Relaxed surfaces of FeAs2O6 (P-31m)

Miller indices refer to the conventional cell with roughly a = 4.9 Å, c = 4.7 Å. A slab's termination, or an adsorbate's site, needn't be the most stable one. Unless it was free, the lattice is the bulk crystal's, which may come from another functional.

A (0001) slab (8 As, 4 Fe and 24 O atoms), relaxed in r2SCAN:
36
Lattice="4.8075 0 0 0 8.2747 0 0 0 23.274" pbc="T T F"
Fe 2.391 4.137 7.734
O 3.864 1.585 8.321
O 1.453 2.567 8.281
O 4.228 4.137 8.26
O 1.453 5.707 8.281
O 3.864 6.69 8.321
O 1.785 0 8.351
As 2.402 1.34 9.327
As 2.402 6.935 9.327
As 4.762 2.712 9.36
As 4.762 5.563 9.36
O 0.645 4.137 10.306
O 3.073 0 10.4
O 0.861 1.504 10.36
O 3.224 2.671 10.358
O 3.224 5.604 10.358
O 0.861 6.771 10.36
Fe 4.801 0 11.623
Fe 2.363 4.137 11.65
O 3.94 1.466 12.916
O 1.495 2.634 12.914
O 4.09 4.137 12.873
O 1.495 5.641 12.914
O 3.94 6.808 12.916
O 1.712 0 12.967
As 2.402 1.425 13.913
As 4.761 2.798 13.947
As 4.761 5.477 13.947
As 2.402 6.85 13.913
O 0.571 4.137 14.922
O 2.936 0 15.013
O 0.903 1.57 14.992
O 3.3 2.553 14.952
O 3.3 5.722 14.952
O 0.903 6.705 14.992
Fe 4.772 0 15.539

A (0001) slab with OH added as an adsorbate (16 As, 8 Fe, 1 H and 49 O atoms, net moment 0.6 μB), relaxed in r2SCAN with the first 38 atoms held:
74
Lattice="4.8075 8.2747 0 -4.8075 8.2747 0 0 0 23.274" pbc="T T F"
Fe 2.391 4.137 6.484
Fe 2.391 12.412 6.484
O 1.453 2.567 7.031
O -0.579 4.137 7.01
O 1.453 5.707 7.031
O 1.453 10.842 7.031
O -0.579 12.412 7.01
O 1.453 13.982 7.031
O -0.943 6.69 7.071
O 3.864 6.69 7.071
O -3.022 8.275 7.101
O 1.785 8.275 7.101
O -0.943 9.859 7.071
O 3.864 9.859 7.071
As -0.046 2.712 8.11
As -0.046 5.563 8.11
As -2.405 6.935 8.077
As 2.402 6.935 8.077
As -2.405 9.615 8.077
As 2.402 9.615 8.077
As -0.046 10.987 8.11
As -0.046 13.837 8.11
O 0.861 1.504 9.11
O 0.645 4.137 9.056
O -1.583 5.604 9.108
O 3.224 5.604 9.108
O 0.861 6.771 9.11
O 0.861 9.778 9.11
O -1.583 10.946 9.108
O 3.224 10.946 9.108
O 0.645 12.412 9.056
O 0.861 15.046 9.11
O -1.734 8.275 9.15
O 3.073 8.275 9.15
Fe 2.363 4.137 10.4
Fe -0.006 8.275 10.373
Fe 4.801 8.275 10.373
Fe 2.363 12.412 10.4
O 1.512 2.649 11.623
O -0.702 4.151 11.589
O 1.515 5.646 11.64
O -0.853 6.813 11.636
O 3.949 6.798 11.609
O -0.86 9.741 11.637
O 3.937 9.765 11.597
O 1.496 10.914 11.633
O -0.709 12.417 11.597
O 1.513 13.908 11.633
O -3.069 8.272 11.652
O 1.716 8.278 11.677
As -2.404 6.861 12.635
As 2.427 6.872 12.64
As -2.415 9.696 12.634
As 2.423 9.699 12.631
As -0.041 2.79 12.665
As -0.031 5.482 12.675
As -0.041 11.075 12.675
As -0.034 13.766 12.676
O 0.87 1.518 13.649
O 0.581 4.134 13.642
O 0.577 12.42 13.646
O -1.498 5.736 13.673
O 3.308 5.728 13.666
O 0.922 6.718 13.712
O -3.922 6.754 13.664
O -1.865 8.279 13.722
O 3.019 8.288 13.674
O 0.915 9.841 13.709
O -1.508 10.823 13.67
O 3.296 10.851 13.651
Fe -0.034 8.28 14.275
Fe 4.799 8.268 14.616
O 0.029 0.181 16.391
H -0.106 1.033 16.814

A (0001) slab (16 As, 8 Fe and 48 O atoms), relaxed in r2SCAN with the first 38 atoms held:
72
Lattice="4.8075 8.2747 0 -4.8075 8.2747 0 0 0 23.274" pbc="T T F"
Fe 2.391 4.137 6.484
Fe 2.391 12.412 6.484
O 1.453 2.567 7.031
O -0.579 4.137 7.01
O 1.453 5.707 7.031
O 1.453 10.842 7.031
O -0.579 12.412 7.01
O 1.453 13.982 7.031
O -0.943 6.69 7.071
O 3.864 6.69 7.071
O -3.022 8.275 7.101
O 1.785 8.275 7.101
O -0.943 9.859 7.071
O 3.864 9.859 7.071
As -0.046 2.712 8.11
As -0.046 5.563 8.11
As -2.405 6.935 8.077
As 2.402 6.935 8.077
As -2.405 9.615 8.077
As 2.402 9.615 8.077
As -0.046 10.987 8.11
As -0.046 13.837 8.11
O 0.861 1.504 9.11
O 0.645 4.137 9.056
O -1.583 5.604 9.108
O 3.224 5.604 9.108
O 0.861 6.771 9.11
O 0.861 9.778 9.11
O -1.583 10.946 9.108
O 3.224 10.946 9.108
O 0.645 12.412 9.056
O 0.861 15.046 9.11
O -1.734 8.275 9.15
O 3.073 8.275 9.15
Fe 2.363 4.137 10.4
Fe -0.006 8.275 10.373
Fe 4.801 8.275 10.373
Fe 2.363 12.412 10.4
O -0.7 4.139 11.618
O -0.703 12.41 11.625
O -0.853 1.468 11.663
O 1.511 2.631 11.665
O 1.512 5.64 11.662
O -0.858 6.81 11.662
O 3.955 6.808 11.667
O -3.082 8.272 11.718
O 1.731 8.277 11.715
O -0.856 9.736 11.666
O 1.505 10.911 11.661
O 1.505 13.915 11.665
As -0.036 2.8 12.695
As -0.031 5.478 12.691
As -2.392 6.849 12.663
As 2.415 6.852 12.663
As -2.395 9.695 12.666
As 2.416 9.702 12.66
As -0.032 11.071 12.696
As -0.036 13.748 12.701
O 0.913 1.57 13.742
O 0.585 4.139 13.67
O -1.495 5.72 13.698
O 3.312 5.725 13.704
O -3.893 6.702 13.743
O 0.914 6.707 13.739
O 0.915 9.844 13.74
O -1.496 10.825 13.699
O 3.311 10.83 13.7
O 0.583 12.41 13.675
O -1.861 8.273 13.768
O 2.95 8.277 13.764
Fe -0.022 8.275 14.29
Fe 4.785 8.273 14.291

A (0001) slab (16 As, 8 Fe and 48 O atoms), relaxed in HSE06+D4 with the first 38 atoms held:
72
Lattice="4.8075 8.2747 0 -4.8075 8.2747 0 0 0 23.274" pbc="T T F"
Fe 2.391 4.137 6.484
Fe 2.391 12.412 6.484
O 1.453 2.567 7.031
O -0.579 4.137 7.01
O 1.453 5.707 7.031
O 1.453 10.842 7.031
O -0.579 12.412 7.01
O 1.453 13.982 7.031
O -0.943 6.69 7.071
O 3.864 6.69 7.071
O -3.022 8.275 7.101
O 1.785 8.275 7.101
O -0.943 9.859 7.071
O 3.864 9.859 7.071
As -0.046 2.712 8.11
As -0.046 5.563 8.11
As -2.405 6.935 8.077
As 2.402 6.935 8.077
As -2.405 9.615 8.077
As 2.402 9.615 8.077
As -0.046 10.987 8.11
As -0.046 13.837 8.11
O 0.861 1.504 9.11
O 0.645 4.137 9.056
O -1.583 5.604 9.108
O 3.224 5.604 9.108
O 0.861 6.771 9.11
O 0.861 9.778 9.11
O -1.583 10.946 9.108
O 3.224 10.946 9.108
O 0.645 12.412 9.056
O 0.861 15.046 9.11
O -1.734 8.275 9.15
O 3.073 8.275 9.15
Fe 2.363 4.137 10.4
Fe -0.006 8.275 10.373
Fe 4.801 8.275 10.373
Fe 2.363 12.412 10.4
O -0.697 4.137 11.618
O -0.697 12.412 11.618
O 1.488 2.625 11.661
O 1.488 5.649 11.661
O -0.874 6.799 11.662
O 3.933 6.799 11.662
O -3.077 8.275 11.71
O 1.731 8.275 11.71
O -0.874 9.75 11.662
O 3.933 9.75 11.662
O 1.488 10.9 11.661
O 1.488 13.924 11.661
As -2.407 6.851 12.644
As 2.4 6.851 12.644
As -2.407 9.698 12.644
As 2.4 9.698 12.644
As -0.047 2.798 12.678
As -0.047 5.477 12.678
As -0.047 11.073 12.678
As -0.047 13.752 12.678
O 0.903 1.572 13.706
O 0.562 4.137 13.65
O -1.505 5.732 13.675
O 3.303 5.732 13.675
O 0.903 6.702 13.706
O -1.878 8.275 13.734
O 2.929 8.275 13.734
O 0.903 9.847 13.706
O -1.505 10.817 13.675
O 3.303 10.817 13.675
O 0.562 12.412 13.65
O 0.903 14.977 13.706
Fe -0.038 8.275 14.267
Fe 4.769 8.275 14.267
